Relaxed structures: P-62m SrAs(10-10) on I-42d CuGaS2(103)

2 cells of SrAs(10-10) on 2 of CuGaS2(103), with [1-21-3] along [3-1-1]; the film is strained by +2.7% and −4.6% in the plane and +1.0% along its normal. The learned potential PET-MAD placed the film on the substrate, for up to three pairs of terminations. DFT then relaxed up to 6 Å on each side of the interface, with the rest of the substrate held and the rest of the film rigid, and the same atoms of each slab alone.

The interface (48 As, 32 Cu, 32 Ga, 64 S and 48 Sr atoms), relaxed in r2SCAN+rVV10:
224
Lattice="2.6528 9.5236 0 -10.611 0 0 0 0 64" pbc="T T F"
S -6.769 0.803 6.573
S -1.463 0.803 6.573
S -3.984 6.67 7.392
S 1.322 6.67 7.392
Ga -3.12 8.774 7.587
Ga 2.185 8.774 7.587
S -9.267 3.039 8.298
S -3.961 3.039 8.298
Cu -7.781 1.152 8.539
Cu -2.476 1.152 8.539
Ga -8.309 5.022 8.494
Ga -3.004 5.022 8.494
S -6.655 8.917 9.024
S -1.349 8.917 9.024
Cu -5.209 7.101 9.298
Cu 0.097 7.101 9.298
S -6.535 5.278 9.818
S -1.229 5.278 9.818
Ga -5.304 3.321 10.098
Ga 0.002 3.321 10.098
S -6.664 1.549 10.505
S -1.358 1.549 10.505
Ga -7.932 9.28 10.876
Ga -2.627 9.28 10.876
S -3.982 7.458 11.218
S 1.323 7.458 11.218
Cu -7.978 5.607 11.571
Cu -2.672 5.607 11.571
S -9.297 3.783 11.955
S -3.991 3.783 11.955
Cu -7.958 1.97 12.33
Cu -2.653 1.97 12.33
S -9.285 0.145 12.695
S -3.979 0.145 12.695
Ga -5.306 7.84 13.058
Ga 0 7.84 13.058
S -6.634 6.013 13.422
S -1.329 6.013 13.422
Ga -5.306 4.187 13.787
Ga 0 4.187 13.787
S -6.632 2.358 14.15
S -1.326 2.358 14.15
Cu -5.306 0.533 14.515
Cu 0 0.533 14.515
S -3.977 8.23 14.88
S 1.329 8.23 14.88
Cu -7.958 6.403 15.244
Cu -2.653 6.403 15.244
S -9.285 4.579 15.609
S -3.979 4.579 15.609
Ga -7.958 2.75 15.972
Ga -2.653 2.75 15.972
S -9.287 0.923 16.337
S -3.982 0.923 16.337
Ga -5.306 8.62 16.701
Ga 0 8.62 16.701
S -6.632 6.791 17.064
S -1.326 6.791 17.064
Cu -5.305 4.967 17.43
Cu 0 4.967 17.43
S -6.629 3.14 17.794
S -1.324 3.14 17.794
Cu -5.306 1.313 18.158
Cu 0 1.313 18.158
S -3.979 9.012 18.524
S 1.326 9.012 18.524
Ga -7.958 7.183 18.887
Ga -2.653 7.183 18.887
S -3.982 5.357 19.251
S 1.324 5.357 19.251
Ga -7.958 3.53 19.615
Ga -2.653 3.53 19.615
S -9.285 1.701 19.978
S -3.979 1.701 19.978
Cu -5.306 9.4 20.344
Cu 0 9.4 20.344
S -6.629 7.573 20.708
S -1.324 7.573 20.708
Cu -5.306 5.747 21.072
Cu 0 5.747 21.072
S -6.632 3.922 21.438
S -1.326 3.922 21.438
Ga -5.306 2.093 21.801
Ga 0 2.093 21.801
S -6.634 0.267 22.165
S -1.329 0.267 22.165
Ga -7.958 7.963 22.529
Ga -2.653 7.963 22.529
S -3.979 6.135 22.892
S 1.326 6.135 22.892
Cu -7.958 4.31 23.258
Cu -2.653 4.31 23.258
S -9.282 2.483 23.622
S -3.977 2.483 23.622
Cu -7.958 0.657 23.986
Cu -2.653 0.657 23.986
S -6.627 8.355 24.337
S -1.322 8.354 24.338
Ga -5.342 6.512 24.708
Ga 0.045 6.546 24.753
S -6.651 4.671 25.104
S -1.305 4.715 25.084
Ga -5.304 2.853 25.424
Ga 0.008 2.882 25.467
S -1.281 1.016 25.767
S -6.668 1.072 25.795
Cu -2.752 8.73 26.092
Cu -7.936 8.701 26.187
S -4.012 6.899 26.516
S 1.383 6.864 26.549
Cu -2.653 5.109 26.862
Cu -7.823 5.095 27.041
S -3.849 3.197 27.182
S -9.32 3.3 27.375
Ga -2.693 1.169 27.551
Ga -7.84 1.519 27.732
S -1.299 8.852 27.816
S -6.561 9.199 27.938
Cu -5.649 3.887 28.361
Ga -5.142 7.426 28.445
Ga 0.402 7.151 28.707
S -1.534 5.58 28.761
S -6.641 5.76 28.9
Cu -0.023 3.986 29.078
Cu -2.974 9.505 29.081
Cu -10.083 1.587 29.38
S -6.36 2.033 29.39
S -1.669 1.092 29.54
Sr -3.332 3.241 30.612
As -3.98 7.997 30.57
Sr -7.672 8.207 30.657
As -2.362 6.132 30.889
Sr -7.649 4.051 31.086
Sr -0.843 8.876 31.058
As 0.012 3.508 31.348
As -9.17 1.425 31.516
As -3.867 1.516 33.275
As -5.393 3.463 33.306
As -7.725 6.356 33.301
Sr -4.587 6.37 33.312
Sr -6.958 0.802 33.372
As 1.189 8.171 33.384
Sr -0.721 1.567 33.525
Sr -0.279 5.556 33.47
Sr -7.629 4.146 35.596
Sr -0.997 8.907 35.596
As -9.142 1.503 35.757
As -0.111 3.496 35.761
As -2.51 6.265 35.757
As -4.09 8.258 35.761
Sr -3.466 3.33 35.911
Sr -7.445 8.091 35.911
Sr -6.781 0.95 38.016
Sr -0.149 5.712 38.016
As -3.425 1.115 38.164
As -5.825 3.884 38.17
As -7.404 5.877 38.164
As 0.807 8.646 38.17
Sr -0.333 1.765 38.33
Sr -4.312 6.526 38.33
As -8.744 1.06 40.575
Sr -3.681 3.169 40.578
As -0.494 3.932 40.577
Sr -7.857 3.994 40.577
As -2.112 5.822 40.575
Sr -7.66 7.931 40.578
As -4.473 8.694 40.577
Sr -1.225 8.756 40.577
Sr -0.334 1.765 42.825
Sr -4.313 6.526 42.825
As -3.427 1.115 42.99
As -5.826 3.884 42.985
As -7.406 5.877 42.99
As 0.806 8.646 42.985
Sr -6.782 0.949 43.139
Sr -0.15 5.71 43.139
Sr -3.465 3.331 45.245
Sr -7.444 8.093 45.245
As -9.141 1.503 45.399
As -0.109 3.496 45.393
As -2.509 6.265 45.399
As -4.089 8.258 45.393
Sr -7.628 4.146 45.558
Sr -0.996 8.907 45.558
Sr -6.997 0.788 47.807
As -3.81 1.551 47.805
Sr -0.562 1.613 47.806
As -5.428 3.441 47.804
Sr -0.365 5.55 47.807
As -7.789 6.313 47.805
Sr -4.541 6.375 47.806
As 1.204 8.203 47.804
Sr -7.629 4.146 50.054
Sr -0.997 8.907 50.054
As -9.142 1.503 50.214
As -0.111 3.496 50.219
As -2.51 6.265 50.214
As -4.09 8.258 50.219
Sr -3.466 3.33 50.368
Sr -7.445 8.091 50.368
Sr -6.781 0.95 52.474
Sr -0.149 5.712 52.474
As -3.425 1.115 52.622
As -5.825 3.884 52.627
As -7.404 5.877 52.622
As 0.807 8.646 52.627
Sr -0.333 1.765 52.787
Sr -4.312 6.526 52.787
Sr -3.704 3.156 55.031
Sr -7.876 3.979 54.968
Sr -7.683 7.918 55.031
Sr -1.244 8.741 54.968
As -0.494 3.93 55.081
As -4.473 8.692 55.081
As -8.773 1.052 55.163
As -2.141 5.814 55.163
Sr -0.509 1.683 57.202
Sr -4.488 6.444 57.202
As -5.863 3.9 57.281
As 0.769 8.662 57.281
As -3.458 1.071 57.406
As -7.437 5.833 57.406
Sr -6.477 1.077 57.458
Sr 0.155 5.839 57.458

The strained slab of P-62m SrAs(10-10) alone (48 As and 48 Sr atoms), relaxed in r2SCAN+rVV10:
96
Lattice="2.6528 9.5236 0 -10.611 0 0 0 0 40.32" pbc="T T F"
Sr -3.173 3.434 6.902
As -0.151 3.438 6.882
Sr -7.151 8.195 6.903
As -4.13 8.2 6.883
As -9.188 1.493 7.045
As -2.556 6.255 7.046
Sr -7.819 4.027 7.181
Sr -1.187 8.79 7.182
As -5.45 3.414 9.203
As 1.182 8.176 9.203
Sr -7.043 0.746 9.302
As -3.83 1.526 9.281
Sr -0.411 5.508 9.302
As -7.809 6.287 9.28
Sr -0.575 1.596 9.357
Sr -4.553 6.358 9.357
Sr -7.637 4.123 11.568
Sr -1.005 8.885 11.568
As -9.15 1.48 11.728
As -0.118 3.473 11.733
As -2.518 6.242 11.728
As -4.098 8.235 11.733
Sr -3.474 3.307 11.882
Sr -7.453 8.069 11.882
Sr -6.788 0.927 13.988
Sr -0.156 5.689 13.988
As -3.433 1.093 14.136
As -5.833 3.861 14.142
As -7.412 5.854 14.136
As 0.799 8.623 14.142
Sr -0.341 1.742 14.301
Sr -4.32 6.504 14.301
As -8.752 1.038 16.547
Sr -3.689 3.147 16.55
As -0.502 3.909 16.548
Sr -7.864 3.971 16.549
As -2.12 5.799 16.547
Sr -7.668 7.909 16.55
As -4.481 8.671 16.548
Sr -1.233 8.733 16.549
Sr -0.342 1.742 18.797
Sr -4.321 6.504 18.797
As -3.434 1.093 18.962
As -5.834 3.861 18.957
As -7.413 5.854 18.962
As 0.798 8.623 18.957
Sr -6.79 0.926 19.111
Sr -0.158 5.688 19.111
Sr -3.472 3.308 21.217
Sr -7.451 8.07 21.217
As -9.149 1.481 21.37
As -0.117 3.474 21.365
As -2.517 6.242 21.37
As -4.096 8.235 21.365
Sr -7.636 4.123 21.53
Sr -1.004 8.885 21.53
Sr -7.005 0.766 23.779
As -3.818 1.528 23.777
Sr -0.569 1.591 23.778
As -5.436 3.419 23.776
Sr -0.373 5.528 23.779
As -7.797 6.29 23.777
Sr -4.548 6.352 23.778
As 1.196 8.18 23.776
Sr -7.637 4.123 26.025
Sr -1.005 8.885 26.025
As -9.15 1.48 26.186
As -0.118 3.473 26.191
As -2.518 6.242 26.186
As -4.098 8.235 26.191
Sr -3.474 3.307 26.34
Sr -7.453 8.069 26.34
Sr -6.788 0.927 28.446
Sr -0.156 5.689 28.446
As -3.433 1.093 28.594
As -5.833 3.861 28.599
As -7.412 5.854 28.594
As 0.799 8.623 28.599
Sr -0.341 1.742 28.759
Sr -4.32 6.504 28.759
Sr -7.883 3.956 30.939
Sr -1.252 8.718 30.939
Sr -3.712 3.133 31.002
Sr -7.691 7.895 31.002
As -8.781 1.03 31.135
As -0.502 3.907 31.053
As -2.149 5.792 31.135
As -4.481 8.669 31.053
Sr -0.516 1.66 33.173
Sr -4.495 6.422 33.173
As -5.87 3.877 33.253
As 0.762 8.639 33.253
As -3.466 1.048 33.377
Sr -6.485 1.055 33.429
As -7.445 5.81 33.377
Sr 0.147 5.816 33.429

The interface (48 As, 32 Cu, 32 Ga, 64 S and 48 Sr atoms), relaxed in r2SCAN+rVV10:
224
Lattice="2.6528 9.5236 0 -10.611 0 0 0 0 64" pbc="T T F"
S -6.935 8.848 6.511
S -1.63 8.848 6.511
Cu -8.079 0.661 7.137
Cu -2.773 0.661 7.137
S -6.723 5.256 7.128
S -1.418 5.256 7.128
Cu -5.733 7.234 7.531
Cu -0.427 7.234 7.531
Ga -5.716 3.707 8.214
Ga -0.41 3.707 8.214
S -6.577 1.616 8.297
S -1.271 1.616 8.297
Ga -7.889 9.225 8.487
Ga -2.584 9.225 8.487
S -3.973 7.414 8.918
S 1.332 7.414 8.918
Cu -7.764 5.596 9.124
Cu -2.459 5.596 9.124
S -9.286 3.845 9.655
S -3.98 3.845 9.655
Cu -8.031 1.969 10.055
Cu -2.725 1.969 10.055
S -9.305 0.111 10.403
S -4 0.111 10.403
Ga -5.286 7.828 10.74
Ga 0.02 7.828 10.74
S -6.65 6.007 11.103
S -1.345 6.007 11.103
Ga -5.303 4.203 11.508
Ga 0.003 4.203 11.508
S -6.632 2.358 11.851
S -1.326 2.358 11.851
Cu -5.306 0.533 12.216
Cu 0 0.533 12.216
S -3.977 8.23 12.58
S 1.329 8.23 12.58
Cu -7.958 6.403 12.945
Cu -2.653 6.403 12.945
S -9.285 4.579 13.31
S -3.979 4.579 13.31
Ga -7.958 2.75 13.673
Ga -2.653 2.75 13.673
S -9.287 0.923 14.037
S -3.982 0.923 14.037
Ga -5.306 8.62 14.402
Ga 0 8.62 14.402
S -6.632 6.791 14.765
S -1.326 6.791 14.765
Cu -5.305 4.967 15.13
Cu 0 4.967 15.13
S -6.629 3.14 15.495
S -1.324 3.14 15.495
Cu -5.306 1.313 15.859
Cu 0 1.313 15.859
S -3.979 9.012 16.224
S 1.326 9.012 16.224
Ga -7.958 7.183 16.587
Ga -2.653 7.183 16.587
S -3.982 5.357 16.952
S 1.324 5.357 16.952
Ga -7.958 3.53 17.316
Ga -2.653 3.53 17.316
S -9.285 1.701 17.679
S -3.979 1.701 17.679
Cu -5.306 9.4 18.045
Cu 0 9.4 18.045
S -6.629 7.573 18.409
S -1.324 7.573 18.409
Cu -5.306 5.747 18.773
Cu 0 5.747 18.773
S -6.632 3.922 19.139
S -1.326 3.922 19.139
Ga -5.306 2.093 19.502
Ga 0 2.093 19.502
S -6.634 0.267 19.866
S -1.329 0.267 19.866
Ga -7.958 7.963 20.23
Ga -2.653 7.963 20.23
S -3.979 6.135 20.593
S 1.326 6.135 20.593
Cu -7.958 4.31 20.959
Cu -2.653 4.31 20.959
S -9.282 2.483 21.323
S -3.977 2.483 21.323
Cu -7.958 0.657 21.687
Cu -2.653 0.657 21.687
S -6.632 8.356 22.053
S -1.326 8.356 22.053
Ga -5.306 6.527 22.416
Ga 0 6.527 22.416
S -6.634 4.7 22.78
S -1.329 4.7 22.78
Ga -5.306 2.873 23.145
Ga 0 2.873 23.145
S -6.632 1.045 23.507
S -1.326 1.045 23.507
Cu -8.002 8.707 23.861
Cu -2.613 8.778 23.899
S -3.918 6.923 24.194
S 1.269 6.901 24.285
Cu -7.998 5.09 24.562
Cu -2.54 5.128 24.726
S -3.904 3.264 24.887
S -9.315 3.279 24.978
Ga -8.008 1.423 25.3
Ga -2.612 1.431 25.35
S -6.694 9.134 25.686
S -1.269 9.124 25.718
Ga -5.294 7.354 25.939
Ga -0.02 7.247 26.178
S -6.557 5.494 26.283
Cu -5.454 3.53 26.501
S -1.454 5.542 26.719
Cu -0.063 3.751 26.786
S -6.65 1.707 27.083
S -1.263 1.835 27.16
Cu -10.56 0.005 27.613
Cu -5.127 0.006 27.589
S -4.012 7.788 27.764
S 1.476 7.623 27.895
S -4.145 3.829 28.308
Ga -7.608 5.878 28.252
S -9.121 4.153 28.425
Ga -3.136 5.834 28.536
Ga -2.628 2.24 28.941
Ga -7.638 2.436 29.069
S -3.947 0.45 29.545
S -9.427 0.641 29.47
As -6.531 6.224 30.447
Sr -4.024 9.155 30.354
Sr 0.846 8.093 30.681
As -1.555 3.138 30.947
Sr -5.16 3.195 30.975
As -4.059 6.169 31.003
As -0.077 1.177 31.33
Sr -9.15 3.958 31.275
As -5.724 1.181 33.304
Sr -2.127 5.325 33.336
Sr -2.51 1.317 33.42
Sr -6.403 6.109 33.423
As 1.012 6.124 33.367
As -0.655 7.95 33.483
As -7.189 3.184 33.585
Sr -8.771 0.615 33.664
Sr -9.464 3.88 35.656
Sr -2.833 8.642 35.656
As -0.366 1.238 35.816
As -1.946 3.23 35.821
As -4.345 5.999 35.816
As -5.925 7.992 35.821
Sr -5.301 3.064 35.97
Sr 1.331 7.826 35.97
Sr -8.616 0.684 38.076
Sr -1.984 5.446 38.076
As -5.261 0.85 38.224
As -7.66 3.619 38.229
As 1.371 5.611 38.224
As -1.028 8.38 38.229
Sr -2.168 1.499 38.389
Sr -6.147 6.261 38.389
As 0.032 0.795 40.635
Sr -5.516 2.904 40.638
As -2.329 3.666 40.636
Sr 0.919 3.729 40.637
As -3.948 5.556 40.635
Sr 1.115 7.665 40.638
As -6.308 8.428 40.636
Sr -3.06 8.49 40.637
Sr -2.169 1.499 42.884
Sr -6.148 6.261 42.884
As -5.262 0.85 43.05
As -7.661 3.618 43.045
As 1.37 5.611 43.05
As -1.029 8.38 43.045
Sr -8.617 0.683 43.199
Sr -1.985 5.445 43.199
Sr -5.3 3.065 45.304
Sr 1.332 7.827 45.304
As -0.365 1.238 45.458
As -1.945 3.231 45.453
As -4.345 5.999 45.458
As -5.924 7.992 45.453
Sr -9.463 3.88 45.618
Sr -2.832 8.642 45.618
Sr -8.832 0.523 47.866
As -5.645 1.285 47.865
Sr -2.397 1.348 47.866
As -7.263 3.176 47.863
Sr -2.2 5.285 47.866
As 0.987 6.047 47.865
Sr -6.376 6.109 47.866
As -0.632 7.937 47.863
Sr -9.464 3.88 50.113
Sr -2.833 8.642 50.113
As -0.366 1.238 50.273
As -1.946 3.23 50.278
As -4.345 5.999 50.273
As -5.925 7.992 50.278
Sr -5.301 3.064 50.428
Sr 1.331 7.826 50.428
Sr -8.616 0.684 52.533
Sr -1.984 5.446 52.533
As -5.261 0.85 52.681
As -7.66 3.619 52.687
As 1.371 5.611 52.681
As -1.028 8.38 52.687
Sr -2.168 1.499 52.846
Sr -6.147 6.261 52.846
Sr 0.9 3.713 55.027
Sr -3.079 8.475 55.027
Sr -5.54 2.89 55.09
As -2.33 3.664 55.141
Sr 1.092 7.652 55.09
As -6.309 8.426 55.141
As 0.003 0.787 55.223
As -3.976 5.548 55.223
Sr -2.344 1.417 57.261
As -7.698 3.634 57.34
Sr -6.323 6.179 57.261
As -1.066 8.396 57.34
Sr -8.312 0.812 57.517
As -5.293 0.805 57.465
Sr -1.68 5.573 57.517
As 1.339 5.567 57.465
